Relaxed structures: F-43m AlAs(110) on P42/mnm ZnF2(100)

2 cells of AlAs(110) on 3 of ZnF2(100), with [001] along [01-1]; the film is strained by +1.2% and −4.3% in the plane and +0.9% along its normal. The learned potential PET-MAD placed the film on the substrate, for up to three pairs of terminations. DFT then relaxed up to 6 Å on each side of the interface, with the rest of the substrate held and the rest of the film rigid, and the same atoms of each slab alone.

The strained slab of F-43m AlAs(110) alone (18 Al and 18 As atoms), relaxed in r2SCAN+rVV10:
36
Lattice="3.132 4.683 0 -6.264 4.683 0 0 0 30.24" pbc="T T F"
As -0.64 3.654 6.796
As -3.772 5.995 6.796
Al 0.224 1.522 7.497
Al -2.909 3.864 7.497
Al -0.028 4.663 8.957
Al -3.16 7.004 8.957
As 2.383 4.67 9.079
As -0.75 7.011 9.08
As -0.737 3.533 11.049
As -3.869 5.875 11.049
Al -0.019 1.184 11.098
Al -3.151 3.526 11.098
Al -0.021 4.681 13.096
As 2.381 4.678 13.095
Al -3.153 7.023 13.096
As -0.751 7.019 13.095
Al -0.021 1.169 15.117
Al -3.153 3.51 15.117
As -0.751 3.507 15.116
As -3.883 5.849 15.116
Al -0.021 4.681 17.138
As 2.381 4.678 17.138
Al -3.153 7.023 17.138
As -0.751 7.019 17.138
Al -0.016 1.186 19.133
Al -3.148 3.527 19.133
As -0.737 3.534 19.178
As -3.869 5.875 19.178
As 2.384 4.673 21.147
As -0.748 7.014 21.147
Al -0.025 4.664 21.275
Al -3.157 7.005 21.275
Al 0.244 1.526 22.723
Al -2.888 3.867 22.723
As -0.629 3.649 23.427
As -3.761 5.991 23.427
